Relaxed structures from a DFT study of Zn at the coincidence interface of Cu(111) with Ru(0001)

They can include metastable forms and reference structures, such as a clean host or a free molecule. Learned potentials proposed many of the starting structures, and made any amorphous part.

A periodic cell (Cu107Zn), relaxed in r2SCAN:
108
Lattice="10.727 0 0 0 10.727 0 0 0 10.727" pbc="T T T"
Cu 0.003 0 0
Cu 3.572 0 0
Zn 7.151 0 0
Cu 1.787 1.789 0
Cu 5.352 1.799 0
Cu 8.95 1.799 0
Cu 0.003 3.579 0
Cu 3.572 3.579 0
Cu 7.151 3.579 0
Cu 1.787 5.363 0
Cu 5.362 5.363 0
Cu 8.94 5.363 0
Cu 0.003 7.147 0
Cu 3.572 7.148 0
Cu 7.151 7.148 0
Cu 1.788 8.938 0
Cu 5.352 8.928 0
Cu 8.95 8.928 0
Cu 1.787 0 1.789
Cu 5.352 0 1.799
Cu 8.95 0 1.799
Cu 0.003 1.79 1.791
Cu 3.572 1.79 1.79
Cu 7.151 1.799 1.799
Cu 1.787 3.577 1.789
Cu 5.361 3.578 1.79
Cu 8.941 3.579 1.79
Cu 0.001 5.363 1.789
Cu 3.574 5.363 1.789
Cu 7.151 5.364 1.789
Cu 1.788 7.15 1.789
Cu 5.361 7.148 1.79
Cu 8.941 7.148 1.79
Cu 0.003 8.936 1.79
Cu 3.572 8.937 1.791
Cu 7.151 8.928 1.799
Cu 0.004 0 3.58
Cu 3.571 0 3.58
Cu 7.151 0 3.579
Cu 1.787 1.789 3.577
Cu 5.36 1.79 3.579
Cu 8.941 1.79 3.579
Cu 0.001 3.577 3.577
Cu 3.574 3.577 3.577
Cu 7.151 3.579 3.579
Cu 1.787 5.363 3.576
Cu 5.362 5.364 3.577
Cu 8.94 5.363 3.577
Cu 0.001 7.15 3.577
Cu 3.574 7.149 3.577
Cu 7.151 7.148 3.579
Cu 1.788 8.938 3.577
Cu 5.36 8.937 3.579
Cu 8.941 8.936 3.579
Cu 1.787 0 5.364
Cu 5.362 0 5.364
Cu 8.94 -0.001 5.364
Cu 0.001 1.789 5.364
Cu 3.574 1.789 5.364
Cu 7.151 1.789 5.363
Cu 1.787 3.577 5.364
Cu 5.362 3.577 5.364
Cu 8.94 3.577 5.364
Cu 0 5.363 5.364
Cu 3.574 5.363 5.364
Cu 7.151 5.363 5.364
Cu 5.362 7.15 5.363
Cu 8.94 7.15 5.364
Cu 1.787 7.15 5.364
Cu 0.001 8.937 5.364
Cu 3.574 8.938 5.363
Cu 7.151 8.938 5.364
Cu 0.003 0 7.147
Cu 3.571 0 7.148
Cu 7.151 0 7.148
Cu 1.787 1.789 7.15
Cu 5.361 1.79 7.148
Cu 8.941 1.79 7.148
Cu 0.001 3.577 7.15
Cu 3.573 3.577 7.15
Cu 7.151 3.579 7.148
Cu 0.001 7.149 7.15
Cu 3.573 7.149 7.15
Cu 7.151 7.147 7.148
Cu 1.787 8.938 7.15
Cu 5.36 8.937 7.148
Cu 8.941 8.936 7.148
Cu 1.787 5.363 7.151
Cu 5.362 5.363 7.15
Cu 8.94 5.363 7.15
Cu 1.787 0 8.938
Cu 5.352 0 8.928
Cu 8.949 0 8.928
Cu 0.002 1.79 8.936
Cu 3.572 1.79 8.937
Cu 7.151 1.799 8.928
Cu 1.787 3.577 8.938
Cu 5.361 3.579 8.937
Cu 8.941 3.578 8.937
Cu 0.001 5.363 8.938
Cu 3.574 5.363 8.938
Cu 7.151 5.363 8.938
Cu 1.787 7.15 8.938
Cu 5.36 7.148 8.937
Cu 8.941 7.148 8.937
Cu 0.002 8.937 8.937
Cu 3.572 8.936 8.936
Cu 7.15 8.928 8.928

A periodic cell (Cu108Zn), relaxed in r2SCAN:
109
Lattice="10.727 0 0 0 10.727 0 0 0 10.727" pbc="T T T"
Cu 0.068 0.014 0.069
Cu 3.504 0.014 0.069
Cu 5.395 0.013 1.786
Cu 8.904 0.014 1.786
Zn 1.791 1.083 1.785
Cu 7.148 1.818 1.787
Cu 3.855 1.955 1.789
Cu 10.45 1.954 1.787
Cu 1.787 3.581 1.786
Cu 5.442 3.675 1.787
Cu 8.858 3.673 1.787
Cu 3.576 5.381 1.786
Cu 7.15 5.385 1.786
Cu 10.724 5.379 1.787
Cu 5.436 7.094 1.786
Cu 8.863 7.092 1.786
Cu 1.786 7.187 1.787
Cu 3.832 8.808 1.786
Cu 10.462 8.806 1.785
Cu 7.151 8.941 1.786
Cu 1.781 9.685 1.788
Cu 0.069 0.013 3.504
Cu 3.505 0.013 3.503
Cu 7.15 0.015 3.583
Cu 5.399 1.805 3.617
Cu 8.903 1.804 3.615
Cu 3.605 3.626 3.606
Cu 7.151 3.598 3.605
Cu 10.695 3.624 3.606
Cu 1.786 5.38 3.575
Cu 5.381 5.382 3.602
Cu 8.92 5.383 3.602
Cu 3.603 7.135 3.603
Cu 10.697 7.138 3.603
Cu 7.15 7.165 3.603
Cu 5.394 8.955 3.61
Cu 8.905 8.955 3.612
Cu 1.788 8.808 3.836
Cu 1.787 1.953 3.852
Cu 1.786 0.013 5.395
Cu 5.353 0.015 5.353
Cu 8.947 0.015 5.353
Cu 3.616 1.805 5.399
Cu 7.15 1.793 5.381
Cu 10.685 1.804 5.399
Cu 5.381 3.593 5.381
Cu 8.919 3.593 5.38
Cu 1.786 3.674 5.442
Cu 3.602 5.382 5.381
Cu 7.15 5.383 5.381
Cu 10.698 5.382 5.381
Cu 1.786 7.093 5.436
Cu 5.379 7.171 5.379
Cu 8.921 7.17 5.38
Cu 3.612 8.955 5.395
Cu 7.15 8.966 5.379
Cu 10.688 8.955 5.395
Cu 3.583 0.015 7.15
Cu 1.786 1.818 7.149
Cu 5.381 1.792 7.15
Cu 8.918 1.793 7.15
Cu 3.604 3.598 7.15
Cu 7.15 3.587 7.15
Cu 5.381 5.383 7.15
Cu 3.603 7.165 7.15
Cu 7.15 0.015 7.15
Cu 10.717 0.015 7.15
Cu 10.695 3.598 7.15
Cu 1.786 5.385 7.15
Cu 8.919 5.382 7.15
Cu 7.15 7.176 7.15
Cu 10.697 7.165 7.15
Cu 1.786 8.941 7.15
Cu 5.38 8.966 7.15
Cu 8.92 8.967 7.15
Cu 1.786 0.014 8.904
Cu 5.353 0.015 8.946
Cu 8.947 0.015 8.947
Cu 3.615 1.804 8.901
Cu 7.15 1.793 8.919
Cu 10.683 1.804 8.9
Cu 5.38 3.593 8.919
Cu 8.919 3.593 8.92
Cu 1.787 3.673 8.858
Cu 3.602 5.382 8.919
Cu 7.15 5.381 8.919
Cu 10.698 5.382 8.919
Cu 1.786 7.093 8.864
Cu 5.379 7.17 8.921
Cu 8.921 7.17 8.921
Cu 3.612 8.955 8.904
Cu 7.149 8.966 8.921
Cu 10.688 8.955 8.905
Cu 1.784 1.954 10.446
Cu 1.787 8.808 10.465
Cu 7.149 0.015 10.717
Cu 5.398 1.805 10.684
Cu 8.901 1.805 10.685
Cu 3.605 3.623 10.694
Cu 7.149 3.598 10.695
Cu 10.695 3.625 10.695
Cu 1.787 5.38 10.725
Cu 5.38 5.381 10.698
Cu 8.919 5.381 10.698
Cu 3.603 7.136 10.696
Cu 10.697 7.135 10.696
Cu 7.149 7.165 10.696
Cu 5.394 8.955 10.689
Cu 8.904 8.955 10.687

A periodic cell (Cu90Ru48Zn), relaxed in r2SCAN with the first 25 atoms held:
139
Lattice="8.8487 2.1895 0 -6.3205 6.5684 0 0 0 23.3596" pbc="T T T"
Ru 1.865 1.82 19.224
Ru -0.64 2.51 19.224
Ru 6.286 2.876 19.211
Ru 3.736 3.631 19.201
Ru 1.248 4.398 19.211
Ru -1.245 5.075 19.206
Ru 5.706 5.415 19.201
Ru -3.764 5.81 19.211
Ru 3.176 6.228 19.201
Ru -6.305 6.564 19.224
Ru 0.625 6.946 19.206
Ru -1.931 7.631 19.206
Cu 0.414 1.442 21.442
Cu 3.009 1.428 21.478
Cu 5.542 1.465 21.459
Cu 1.751 3.516 21.503
Cu -0.872 3.696 21.478
Cu 6.797 3.752 21.503
Cu 0.398 5.747 21.459
Cu -4.779 5.815 21.503
Cu -2.171 5.871 21.459
Cu 1.633 7.959 21.478
Cu 4.341 3.645 21.597
Cu -3.459 3.742 21.597
Cu 2.886 5.696 21.597
Cu 1.687 0.735 0.177
Cu -2.115 2.921 0.221
Cu 0.399 2.895 0.177
Cu 2.968 2.9 0.222
Cu 5.529 2.893 0.233
Cu 8.023 2.888 0.176
Cu -3.389 5.142 0.233
Cu -0.872 5.1 0.19
Cu 1.649 5.052 0.234
Cu -2.087 7.301 0.19
Cu 0.427 7.253 0.19
Cu 2.936 7.266 0.222
Cu 4.213 5.092 0.28
Cu -0.839 2.16 2.26
Cu 1.684 2.179 2.262
Cu 4.229 2.177 2.273
Cu 6.768 2.157 2.266
Cu -2.109 4.365 2.273
Cu 0.406 4.351 2.269
Cu 2.947 4.358 2.295
Cu 5.491 4.354 2.293
Cu 1.694 6.541 2.274
Cu -5.88 6.554 2.261
Cu -3.36 6.575 2.268
Cu -0.835 6.55 2.257
Cu 4.222 6.559 2.294
Cu 0.438 1.442 4.335
Cu 5.498 1.439 4.32
Cu 2.962 1.453 4.331
Cu -3.354 3.627 4.343
Cu -0.834 3.619 4.332
Cu 1.689 3.632 4.34
Cu 4.226 3.631 4.344
Cu 6.762 3.618 4.337
Cu -4.61 5.83 4.337
Cu -2.091 5.821 4.322
Cu 0.436 5.817 4.322
Cu 2.967 5.823 4.345
Cu 1.714 8.008 4.328
Cu 1.716 0.721 6.409
Cu -2.084 2.876 6.4
Cu 0.437 2.898 6.412
Cu 2.956 2.913 6.402
Cu 5.494 2.892 6.39
Cu 8.04 2.895 6.407
Cu -3.336 5.084 6.391
Cu -0.816 5.08 6.372
Cu 1.709 5.1 6.396
Cu 4.237 5.089 6.407
Cu -2.086 7.282 6.372
Cu 0.457 7.283 6.371
Cu 2.995 7.292 6.397
Cu 4.196 2.172 8.431
Cu 6.76 2.173 8.442
Cu -2.051 4.316 8.432
Cu -3.328 6.526 8.448
Cu -0.803 6.547 8.387
Cu 1.752 6.589 8.435
Cu -0.81 2.15 8.498
Cu 1.703 2.18 8.497
Cu 5.488 4.332 8.469
Cu 0.468 4.373 8.454
Cu 2.973 4.383 8.48
Cu 4.265 6.543 8.466
Cu -5.845 6.559 8.492
Cu 5.397 1.43 10.423
Cu -1.964 5.73 10.439
Cu 0.527 5.942 10.442
Cu 2.928 1.308 10.529
Cu -0.663 3.642 10.543
Cu 1.656 8.126 10.527
Cu 0.453 1.44 10.595
Zn -3.286 3.581 10.579
Cu 4.169 3.581 10.566
Cu 6.706 3.638 10.556
Cu 1.768 3.665 10.559
Cu -4.583 5.759 10.556
Cu 2.992 5.891 10.576
Ru 3.391 2.191 12.826
Ru 0.819 2.882 12.813
Ru 7.82 3.244 12.814
Ru -1.712 3.63 12.832
Ru 5.292 3.996 12.831
Ru 2.735 4.688 12.829
Ru 0.182 5.409 12.834
Ru -2.348 6.218 12.837
Ru 4.6 6.561 12.838
Ru -4.849 6.932 12.815
Ru 2.11 7.235 12.826
Ru -0.383 8.003 12.835
Ru 1.893 1.807 14.941
Ru -0.642 2.529 14.941
Ru 6.317 2.898 14.937
Ru 1.26 4.354 14.937
Ru -1.279 5.085 14.922
Ru -3.8 5.817 14.945
Ru 0.632 6.904 14.92
Ru -1.899 7.649 14.918
Ru 2.527 8.73 14.942
Ru 3.788 3.635 14.959
Ru 5.675 5.448 14.958
Ru 3.159 6.175 14.964
Ru 3.364 2.167 17.099
Ru 0.834 2.903 17.097
Ru 7.787 3.258 17.098
Ru -1.688 3.628 17.098
Ru 5.258 3.984 17.116
Ru 2.727 4.73 17.116
Ru 0.199 5.459 17.076
Ru -2.315 6.185 17.078
Ru 4.639 6.548 17.117
Ru -4.846 6.915 17.1
Ru 2.099 7.28 17.1
Ru -0.429 8 17.078

A periodic cell (Cu90Ru48Zn), relaxed in r2SCAN with the first 25 atoms held:
139
Lattice="8.8487 2.1895 0 -6.3205 6.5684 0 0 0 23.3596" pbc="T T T"
Ru 1.865 1.82 19.224
Ru -0.64 2.51 19.224
Ru 6.286 2.876 19.211
Ru 3.736 3.631 19.201
Ru 1.248 4.398 19.211
Ru -1.245 5.075 19.206
Ru 5.706 5.415 19.201
Ru -3.764 5.81 19.211
Ru 3.176 6.228 19.201
Ru -6.305 6.564 19.224
Ru 0.625 6.946 19.206
Ru -1.931 7.631 19.206
Cu 0.414 1.442 21.442
Cu 3.009 1.428 21.478
Cu 5.542 1.465 21.459
Cu 1.751 3.516 21.503
Cu -0.872 3.696 21.478
Cu 6.797 3.752 21.503
Cu 0.398 5.747 21.459
Cu -4.779 5.815 21.503
Cu -2.171 5.871 21.459
Cu 1.633 7.959 21.478
Cu 4.341 3.645 21.597
Cu -3.459 3.742 21.597
Cu 2.886 5.696 21.597
Cu 1.687 0.735 0.176
Cu -2.116 2.921 0.222
Cu 0.398 2.895 0.177
Cu 2.967 2.9 0.222
Cu 5.528 2.893 0.233
Cu 8.022 2.888 0.176
Cu -3.39 5.141 0.233
Cu -0.872 5.1 0.191
Cu 1.649 5.052 0.235
Cu -2.088 7.301 0.19
Cu 0.426 7.253 0.19
Cu 2.936 7.265 0.222
Cu 4.212 5.092 0.28
Cu -0.84 2.16 2.261
Cu 1.683 2.179 2.261
Cu 4.228 2.177 2.273
Cu 6.768 2.158 2.266
Cu -2.111 4.365 2.274
Cu 0.405 4.351 2.27
Cu 2.946 4.357 2.295
Cu 5.49 4.355 2.294
Cu 1.693 6.54 2.274
Cu -5.881 6.554 2.26
Cu -3.361 6.574 2.268
Cu -0.836 6.55 2.259
Cu 4.221 6.559 2.295
Cu 0.437 1.441 4.334
Cu 5.497 1.44 4.321
Cu 2.961 1.452 4.33
Cu -3.356 3.626 4.346
Cu -0.837 3.62 4.333
Cu 1.687 3.632 4.34
Cu 4.225 3.631 4.344
Cu 6.761 3.619 4.337
Cu -4.611 5.83 4.335
Cu -2.092 5.822 4.323
Cu 0.434 5.817 4.324
Cu 2.966 5.822 4.345
Cu 1.714 8.008 4.328
Cu 1.715 0.72 6.406
Cu -2.088 2.877 6.404
Cu 0.433 2.897 6.411
Cu 2.953 2.912 6.4
Cu 5.493 2.895 6.393
Cu 8.038 2.896 6.404
Cu -3.337 5.084 6.393
Cu -0.82 5.08 6.377
Cu 1.706 5.098 6.397
Cu 4.234 5.087 6.409
Cu -2.085 7.285 6.371
Cu 0.457 7.284 6.372
Cu 2.996 7.289 6.397
Cu 4.194 2.179 8.432
Cu 6.753 2.177 8.442
Cu -2.056 4.311 8.442
Cu -3.32 6.53 8.441
Cu -0.802 6.549 8.39
Cu 1.751 6.587 8.436
Cu -0.817 2.149 8.498
Cu 1.698 2.182 8.492
Cu 5.485 4.34 8.479
Cu 0.463 4.372 8.456
Cu 2.97 4.382 8.48
Cu 4.272 6.535 8.47
Cu -5.853 6.559 8.482
Cu 5.383 1.428 10.427
Cu -1.95 5.713 10.442
Cu 0.533 5.935 10.443
Cu 2.927 1.323 10.527
Cu -0.673 3.63 10.541
Cu 1.628 8.127 10.527
Cu 0.445 1.442 10.595
Cu -3.272 3.58 10.578
Cu 4.173 3.601 10.568
Cu 6.7 3.645 10.554
Cu 1.763 3.665 10.558
Zn -4.572 5.753 10.565
Cu 3.004 5.879 10.574
Ru 1.473 0.373 12.823
Ru 3.393 2.193 12.828
Ru 0.82 2.883 12.813
Ru 7.819 3.245 12.813
Ru -1.718 3.632 12.826
Ru 5.295 4.003 12.827
Ru 2.735 4.69 12.83
Ru 0.183 5.411 12.835
Ru -2.344 6.219 12.835
Ru 4.609 6.548 12.835
Ru 2.109 7.234 12.825
Ru -0.381 8.002 12.836
Ru 1.894 1.809 14.943
Ru -0.642 2.53 14.939
Ru 6.317 2.9 14.935
Ru 1.261 4.356 14.939
Ru -1.279 5.085 14.92
Ru -3.8 5.816 14.94
Ru 0.633 6.905 14.92
Ru -1.898 7.65 14.919
Ru 2.526 8.73 14.943
Ru 3.79 3.636 14.959
Ru 5.676 5.449 14.96
Ru 3.16 6.176 14.965
Ru 3.365 2.167 17.099
Ru 0.834 2.904 17.097
Ru 7.787 3.258 17.099
Ru -1.688 3.628 17.099
Ru 5.258 3.984 17.118
Ru 2.727 4.73 17.117
Ru 0.199 5.459 17.076
Ru -2.315 6.185 17.078
Ru 4.639 6.549 17.118
Ru -4.845 6.914 17.099
Ru 2.099 7.28 17.099
Ru -0.429 8 17.078

A periodic cell (Cu90Ru48Zn), relaxed in r2SCAN with the first 25 atoms held:
139
Lattice="8.8487 2.1895 0 -6.3205 6.5684 0 0 0 23.3596" pbc="T T T"
Ru 1.865 1.82 19.224
Ru -0.64 2.51 19.224
Ru 6.286 2.876 19.211
Ru 3.736 3.631 19.201
Ru 1.248 4.398 19.211
Ru -1.245 5.075 19.206
Ru 5.706 5.415 19.201
Ru -3.764 5.81 19.211
Ru 3.176 6.228 19.201
Ru -6.305 6.564 19.224
Ru 0.625 6.946 19.206
Ru -1.931 7.631 19.206
Cu 0.414 1.442 21.442
Cu 3.009 1.428 21.478
Cu 5.542 1.465 21.459
Cu 1.751 3.516 21.503
Cu -0.872 3.696 21.478
Cu 6.797 3.752 21.503
Cu 0.398 5.747 21.459
Cu -4.779 5.815 21.503
Cu -2.171 5.871 21.459
Cu 1.633 7.959 21.478
Cu 4.341 3.645 21.597
Cu -3.459 3.742 21.597
Cu 2.886 5.696 21.597
Cu 1.685 0.741 0.175
Cu -2.117 2.928 0.222
Cu 0.397 2.901 0.177
Cu 2.966 2.906 0.222
Cu 5.527 2.899 0.233
Cu 8.02 2.894 0.176
Cu -3.392 5.147 0.233
Cu -0.875 5.106 0.191
Cu 1.647 5.059 0.235
Cu -2.09 7.307 0.19
Cu 0.424 7.26 0.191
Cu 2.934 7.271 0.221
Cu 4.21 5.098 0.28
Cu -0.844 2.173 2.261
Cu 1.68 2.191 2.26
Cu 4.225 2.19 2.273
Cu 6.764 2.17 2.267
Cu -2.114 4.377 2.275
Cu 0.401 4.363 2.269
Cu 2.943 4.37 2.295
Cu 5.486 4.367 2.295
Cu -5.885 6.565 2.26
Cu -3.365 6.586 2.267
Cu -0.84 6.563 2.258
Cu 1.689 6.553 2.274
Cu 4.218 6.571 2.295
Cu 0.431 1.459 4.333
Cu 2.956 1.471 4.328
Cu 5.491 1.458 4.322
Cu -3.361 3.645 4.347
Cu -0.842 3.638 4.333
Cu 1.681 3.65 4.338
Cu 4.22 3.65 4.344
Cu 6.756 3.637 4.338
Cu -4.617 5.848 4.336
Cu -2.098 5.841 4.323
Cu 0.428 5.835 4.324
Cu 2.96 5.84 4.346
Cu 1.708 8.026 4.328
Cu 1.709 0.747 6.402
Cu -2.095 2.901 6.404
Cu 0.426 2.921 6.409
Cu 2.947 2.939 6.398
Cu 5.486 2.92 6.393
Cu 8.032 2.918 6.406
Cu -3.345 5.108 6.394
Cu -0.828 5.105 6.377
Cu 1.698 5.12 6.394
Cu 4.227 5.113 6.411
Cu -2.094 7.309 6.373
Cu 0.448 7.307 6.372
Cu 2.988 7.313 6.399
Cu 4.183 2.21 8.43
Cu 6.743 2.205 8.442
Cu -2.068 4.341 8.44
Cu -3.338 6.559 8.443
Cu -0.817 6.58 8.392
Cu 1.742 6.608 8.43
Cu -0.825 2.182 8.496
Cu 1.69 2.215 8.488
Cu 0.453 4.404 8.455
Cu 2.961 4.414 8.481
Cu 5.476 4.369 8.48
Cu -5.846 6.589 8.482
Cu 4.263 6.567 8.477
Cu 5.35 1.472 10.433
Cu -1.992 5.756 10.433
Cu 0.504 5.977 10.449
Cu 2.899 1.353 10.518
Cu -0.689 3.678 10.538
Zn 1.65 8.166 10.542
Cu 0.447 1.486 10.589
Cu -3.288 3.622 10.571
Cu 4.156 3.638 10.569
Cu 1.746 3.709 10.558
Cu 6.692 3.695 10.56
Cu -4.562 5.778 10.554
Cu 3 5.913 10.581
Ru 3.398 2.186 12.824
Ru 0.824 2.88 12.813
Ru 7.82 3.247 12.816
Ru -1.718 3.624 12.826
Ru 5.295 3.998 12.829
Ru 2.741 4.686 12.83
Ru 0.185 5.4 12.837
Ru -2.345 6.209 12.837
Ru 4.611 6.552 12.831
Ru -4.848 6.932 12.812
Ru 2.115 7.223 12.835
Ru -0.383 7.993 12.838
Ru 1.896 1.804 14.938
Ru -0.64 2.527 14.94
Ru 6.318 2.895 14.937
Ru 1.264 4.351 14.941
Ru -1.277 5.081 14.92
Ru -3.799 5.813 14.94
Ru 0.633 6.9 14.926
Ru -1.896 7.646 14.917
Ru 2.53 8.728 14.942
Ru 3.791 3.631 14.957
Ru 5.677 5.445 14.958
Ru 3.164 6.172 14.967
Ru 3.365 2.165 17.099
Ru 0.835 2.901 17.097
Ru 7.788 3.256 17.098
Ru -1.687 3.626 17.098
Ru 5.259 3.982 17.117
Ru 2.729 4.728 17.117
Ru 0.2 5.456 17.077
Ru -2.314 6.183 17.078
Ru 4.64 6.547 17.119
Ru -4.844 6.912 17.099
Ru 2.1 7.279 17.099
Ru -0.429 7.998 17.079

A periodic cell (Cu90Ru48Zn), relaxed in r2SCAN with the first 25 atoms held:
139
Lattice="8.8487 2.1895 0 -6.3205 6.5684 0 0 0 23.3596" pbc="T T T"
Ru 1.865 1.82 19.224
Ru -0.64 2.51 19.224
Ru 6.286 2.876 19.211
Ru 3.736 3.631 19.201
Ru 1.248 4.398 19.211
Ru -1.245 5.075 19.206
Ru 5.706 5.415 19.201
Ru -3.764 5.81 19.211
Ru 3.176 6.228 19.201
Ru -6.305 6.564 19.224
Ru 0.625 6.946 19.206
Ru -1.931 7.631 19.206
Cu 0.414 1.442 21.442
Cu 3.009 1.428 21.478
Cu 5.542 1.465 21.459
Cu 1.751 3.516 21.503
Cu -0.872 3.696 21.478
Cu 6.797 3.752 21.503
Cu 0.398 5.747 21.459
Cu -4.779 5.815 21.503
Cu -2.171 5.871 21.459
Cu 1.633 7.959 21.478
Cu 4.341 3.645 21.597
Cu -3.459 3.742 21.597
Cu 2.886 5.696 21.597
Cu 1.693 0.725 0.177
Cu -2.11 2.911 0.222
Cu 0.404 2.884 0.177
Cu 2.972 2.889 0.222
Cu 5.533 2.883 0.231
Cu 8.028 2.878 0.175
Cu 1.655 5.041 0.234
Cu -3.384 5.131 0.235
Cu -0.867 5.09 0.191
Cu 0.432 7.243 0.19
Cu -2.082 7.291 0.19
Cu 2.942 7.255 0.222
Cu 4.217 5.082 0.28
Cu -0.83 2.14 2.259
Cu 6.777 2.137 2.264
Cu 1.694 2.159 2.263
Cu 4.239 2.158 2.273
Cu -2.1 4.345 2.275
Cu 0.416 4.33 2.268
Cu 2.957 4.337 2.296
Cu 5.5 4.335 2.293
Cu -5.871 6.534 2.26
Cu -0.825 6.53 2.257
Cu 1.704 6.52 2.273
Cu 4.232 6.54 2.296
Cu -3.35 6.555 2.269
Cu 0.452 1.412 4.333
Cu 2.977 1.425 4.332
Cu 5.512 1.41 4.32
Cu -3.34 3.598 4.346
Cu -0.82 3.589 4.331
Cu 1.703 3.603 4.341
Cu 4.24 3.603 4.346
Cu 6.776 3.588 4.335
Cu -4.595 5.802 4.337
Cu -2.076 5.793 4.323
Cu 0.449 5.787 4.322
Cu 2.981 5.793 4.346
Cu 1.729 7.978 4.325
Cu 1.735 0.685 6.406
Cu -2.067 2.836 6.399
Cu 0.455 2.856 6.411
Cu 2.974 2.876 6.405
Cu 5.512 2.856 6.39
Cu 8.059 2.854 6.402
Cu -3.316 5.046 6.394
Cu -0.8 5.038 6.373
Cu 1.726 5.06 6.397
Cu 4.254 5.052 6.412
Cu -2.065 7.245 6.374
Cu 0.476 7.244 6.367
Cu 3.017 7.253 6.396
Cu 4.221 2.129 8.435
Cu 6.779 2.128 8.434
Cu -2.035 4.254 8.437
Cu -3.307 6.484 8.445
Cu -0.774 6.495 8.385
Cu 1.779 6.544 8.427
Cu -0.791 2.095 8.493
Cu 1.728 2.131 8.501
Cu 0.49 4.316 8.455
Cu 2.996 4.34 8.484
Cu 5.507 4.293 8.474
Cu -5.82 6.512 8.487
Cu 4.296 6.498 8.479
Cu 5.436 1.364 10.42
Cu 0.594 5.866 10.435
Cu 2.966 1.26 10.541
Cu -0.644 3.549 10.543
Cu 6.717 3.59 10.547
Zn -1.937 5.633 10.464
Cu 1.674 8.081 10.513
Cu 0.483 1.385 10.592
Cu -3.279 3.518 10.578
Cu 4.202 3.535 10.566
Cu 1.802 3.607 10.562
Cu -4.564 5.72 10.561
Cu 3.044 5.844 10.571
Ru 1.467 0.363 12.816
Ru 3.383 2.199 12.828
Ru 0.816 2.885 12.812
Ru 7.819 3.252 12.812
Ru -1.722 3.641 12.824
Ru 5.291 4.008 12.827
Ru 2.729 4.693 12.829
Ru 0.177 5.422 12.836
Ru -2.359 6.235 12.844
Ru 4.605 6.553 12.829
Ru 2.109 7.237 12.825
Ru -0.386 8.016 12.841
Ru 1.89 1.811 14.94
Ru -0.646 2.534 14.938
Ru 6.315 2.904 14.937
Ru 1.256 4.359 14.933
Ru -1.282 5.088 14.925
Ru -3.805 5.817 14.948
Ru 0.629 6.909 14.918
Ru -1.9 7.656 14.926
Ru 2.524 8.734 14.938
Ru 3.787 3.64 14.956
Ru 5.674 5.453 14.963
Ru 3.159 6.179 14.958
Ru 3.362 2.17 17.098
Ru 0.832 2.906 17.096
Ru 7.786 3.26 17.099
Ru -1.689 3.63 17.099
Ru 5.257 3.986 17.118
Ru 2.725 4.732 17.114
Ru 0.198 5.462 17.076
Ru -2.316 6.187 17.078
Ru 4.637 6.55 17.119
Ru -4.848 6.916 17.1
Ru 2.098 7.282 17.099
Ru -0.429 8.003 17.08
